Relaxed surfaces of LiNbS2 (P63/mmc)

Miller indices refer to the conventional cell with roughly a = 3.3 Å, c = 12.8 Å. A slab's termination, or an adsorbate's site, needn't be the most stable one. Unless it was free, the lattice is the bulk crystal's, which may come from another functional.

A (0001) slab (4 Li, 4 Nb and 8 S atoms), relaxed in r2SCAN+rVV10:
16
Lattice="3.3596 0 0 0 5.819 0 0 0 27.6073" pbc="T T F"
Li 0 0.015 7.77
S 0 1.951 9.014
S 1.68 4.837 9.023
Nb 0 0.016 10.606
Nb 1.68 2.892 10.58
S 0 1.946 12.171
S 1.68 4.843 12.164
Li 1.68 2.919 13.809
Li 0 5.809 13.798
S 1.68 0.964 15.436
S 0 3.886 15.444
Nb 0 0.017 17.027
Nb 1.68 2.893 17.002
S 1.68 0.958 18.593
S 0 3.891 18.584
Li 1.68 2.894 19.837

A (0001) slab (8 Li, 8 Nb and 16 S atoms), relaxed in r2SCAN+rVV10 with the first 18 atoms held:
32
Lattice="3.3596 0 0 0 5.819 0 0 0 40.4345" pbc="T T F"
Li 0 0 13.804
Li 1.68 2.91 13.804
S 1.68 0.97 15.437
S 0 3.879 15.437
Nb 0 0 17.01
Nb 1.68 2.91 17.01
S 1.68 0.97 18.584
S 0 3.879 18.584
Li 0 0 20.217
Li 1.68 2.91 20.217
S 0 1.94 21.85
S 1.68 4.849 21.85
Nb 0 0 23.424
Nb 1.68 2.91 23.424
S 0 1.94 24.998
S 1.68 4.849 24.998
Li 0 0 26.631
Li 1.68 2.91 26.631
Li 0 0.015 7.77
S 0 1.951 9.014
S 1.68 4.837 9.023
Nb 0 0.016 10.606
Nb 1.68 2.892 10.58
S 0 1.946 12.171
S 1.68 4.843 12.164
S 1.68 0.964 28.263
S 0 3.886 28.271
Nb 1.68 2.893 29.829
Nb 0 0.017 29.854
S 1.68 0.958 31.421
S 0 3.891 31.412
Li 1.68 2.894 32.664
